Relaxed structures from a DFT study of the aqueous cleavage of the Si-O bond of Si(OSiH3)F2-OSiH3 (a cluster model of SiO2) by NH2OH (by its O); 3 further explicit waters

They can include metastable forms and fragments. Learned potentials proposed many of the starting structures.

The reactants' complex (2 F, 15 H, 1 N, 6 O and 3 Si atoms, singlet), relaxed in B3LYP-D4 in a continuum of water:
27
pbc="F F F"
F -2.156 1.278 -3.817
Si -1.447 1.012 -2.406
F -0.105 1.88 -2.497
O -1.112 -0.546 -2.355
Si -0.291 -1.802 -1.644
O -2.433 1.59 -1.294
Si -2.659 2.029 0.293
O -0.09 0.686 0.137
N 1.171 1.347 0.218
O 1.904 -2.501 1.867
O 3.238 -0.324 0.963
O -0.234 -0.877 2.309
H -0.433 -2.949 -2.57
H -0.909 -2.136 -0.345
H 1.139 -1.461 -1.49
H -2.702 0.836 1.162
H -3.985 2.692 0.318
H -1.628 2.995 0.725
H -1.056 -1.388 2.26
H 1.374 1.623 -0.747
H 1.008 2.226 0.724
H 2.348 -2.821 2.666
H 2.469 -1.754 1.534
H 2.496 0.303 0.705
H 3.728 -0.485 0.142
H -0.13 0.091 0.935
H 0.494 -1.544 2.21

The products' complex (2 F, 15 H, 1 N, 6 O and 3 Si atoms, singlet), relaxed in B3LYP-D4 in a continuum of water:
27
pbc="F F F"
F 3.643 -0.423 -1.423
Si 2.022 -0.033 -1.199
F 2.011 0.847 -2.585
O 1.538 -1.599 -1.249
Si 0.29 -2.596 -1.645
O -0.509 -0.45 1.482
Si 0.651 -0.849 2.597
O 0.231 0.408 -0.99
N -0.075 1.768 -1.025
O -3.055 0.519 1.69
O 2.297 0.793 0.214
O -2.745 1.998 -0.572
H 0.86 -3.939 -1.901
H -0.684 -2.686 -0.533
H -0.397 -2.112 -2.867
H 1.654 -1.775 2.019
H -0.079 -1.524 3.696
H 1.338 0.349 3.137
H -1.124 1.882 -0.871
H 0.439 2.276 -0.287
H 0.181 2.171 -1.939
H -3.13 1.076 2.48
H -3.274 1.58 -1.269
H -2.141 0.145 1.722
H 3.224 0.843 0.489
H -2.93 1.471 0.25
H -0.236 -0.141 0.582

An intermediate (2 F, 15 H, 1 N, 6 O and 3 Si atoms, singlet), relaxed in B3LYP-D4 in a continuum of water:
27
pbc="F F F"
F 0.403 2.535 -0.149
Si 0.595 0.905 0.424
F 0.735 -0.699 0.999
O 0.186 0.317 -1.097
Si -0.125 1.114 -2.521
O 2.191 1.187 0.776
Si 3.199 2.479 0.611
O -2.336 -1.856 -0.931
N -0.987 -2.219 -1.009
O -0.627 1.149 1.549
O -2.615 -0.717 1.395
O -0.131 -3.259 1.43
H -0.393 0.046 -3.514
H -1.32 1.981 -2.412
H 1.046 1.907 -2.959
H 3.329 2.888 -0.809
H 4.529 2.051 1.109
H 2.738 3.636 1.416
H 0.216 -2.36 1.597
H -0.389 -1.36 -1.078
H -0.869 -2.792 -1.854
H -1.007 2.04 1.527
H -1.9 -0.042 1.517
H -2.449 -1.409 -0.024
H -2.469 -1.372 2.096
H -0.699 -2.774 -0.16
H -0.851 -3.375 2.07

An intermediate (2 F, 15 H, 1 N, 6 O and 3 Si atoms, singlet), relaxed in B3LYP-D4 in a continuum of water:
27
pbc="F F F"
F 3.115 0.442 0.83
Si 1.426 0.336 0.678
F 1.291 1.888 1.164
O 1.491 -0.04 -0.931
Si 2.67 -0.439 -2.014
O 1.31 -0.922 1.744
Si 2.373 -1.916 2.525
O -0.397 0.413 0.582
N -1 -0.784 0.205
O -3.894 1.71 -1.439
O -1.287 2.441 -1.099
O -3.696 -0.393 0.267
H 1.988 -0.803 -3.278
H 3.574 0.71 -2.258
H 3.46 -1.597 -1.53
H 3.268 -2.594 1.558
H 1.564 -2.929 3.242
H 3.185 -1.153 3.504
H -2.057 -0.659 0.241
H -0.717 -1.538 0.852
H -0.712 -1.049 -0.751
H -4.455 2.444 -1.146
H -2.964 2.044 -1.362
H -0.94 1.729 -0.512
H -0.748 2.385 -1.903
H -3.994 -0.12 1.148
H -3.851 0.395 -0.318

An intermediate (2 F, 15 H, 1 N, 6 O and 3 Si atoms, singlet), relaxed in B3LYP-D4 in a continuum of water:
27
pbc="F F F"
F 1.958 -1.56 -0.632
Si 0.662 -0.53 -0.222
F 0.855 0.327 -1.659
O -0.506 -1.632 -0.838
Si -1.696 -1.565 -1.949
O -0.467 0.641 0.372
Si -1.516 0.529 1.63
O 0.6 -1.358 1.417
N 0.389 -2.725 1.358
O 2.017 0.56 0.588
O -0.602 3.027 -0.908
O 1.91 3.12 0.138
H -1.157 -1.568 -3.335
H -2.557 -2.764 -1.78
H -2.539 -0.351 -1.785
H -2.273 -0.748 1.632
H -0.849 0.697 2.946
H -2.488 1.641 1.468
H -0.63 2.927 -1.872
H -0.224 -2.932 0.542
H 1.278 -3.239 1.248
H -0.067 -3.036 2.227
H 2.918 0.255 0.392
H 2.578 3.397 -0.507
H -0.618 2.103 -0.551
H 1.037 3.228 -0.321
H 1.987 1.56 0.4

An intermediate (2 F, 15 H, 1 N, 6 O and 3 Si atoms, singlet), relaxed in B3LYP-D4 in a continuum of water:
27
pbc="F F F"
F -1.312 0.938 0.995
Si -0.737 -0.538 0.405
F -2.107 -1.413 0.873
O 0.856 0.378 -0.119
Si 2.08 -0.249 -1.094
O -1.392 -0.214 -1.172
Si -1.998 1.126 -1.879
O 0.065 -2.034 -0.31
N -0.558 -2.6 -1.415
O 1.074 1.066 3.418
O 0.109 -0.901 1.878
O 1.459 2.473 1.171
H 2.848 -1.297 -0.392
H 1.504 -0.751 -2.357
H 2.96 0.91 -1.368
H -2.233 0.812 -3.312
H -3.292 1.542 -1.278
H -1.057 2.274 -1.801
H -1.189 -3.364 -1.129
H 0.151 -2.98 -2.058
H -1.108 -1.847 -1.887
H 0.671 0.316 2.895
H 1.318 2.106 2.088
H 0.369 1.375 4.007
H -0.347 -1.579 2.396
H 1.056 1.267 0.376
H 0.81 3.186 1.069

An intermediate (2 F, 15 H, 1 N, 6 O and 3 Si atoms, singlet), relaxed in B3LYP-D4 in a continuum of water:
27
pbc="F F F"
F 2.07 -1.495 -0.974
Si 0.86 -0.487 -0.36
F 0.801 0.53 -1.693
O -0.384 -1.524 -0.983
Si -1.452 -1.407 -2.21
O -0.592 0.594 0.405
Si -1.507 0.196 1.757
O 0.77 -1.412 1.22
N 0.409 -2.747 1.118
O 1.975 0.582 0.417
O -0.681 3.047 -0.309
O 1.948 3.239 0.19
H -0.783 -1.433 -3.537
H -2.368 -2.574 -2.127
H -2.265 -0.166 -2.125
H -2.623 1.17 1.772
H -2.035 -1.174 1.607
H -0.72 0.332 3.002
H -0.881 3.16 -1.251
H -0.186 -2.851 0.266
H 1.242 -3.35 1.036
H -0.121 -3.025 1.957
H 2.338 0.239 1.245
H 2.019 2.247 0.269
H -0.647 1.565 0.069
H 0.287 3.262 -0.21
H 2.526 3.481 -0.55
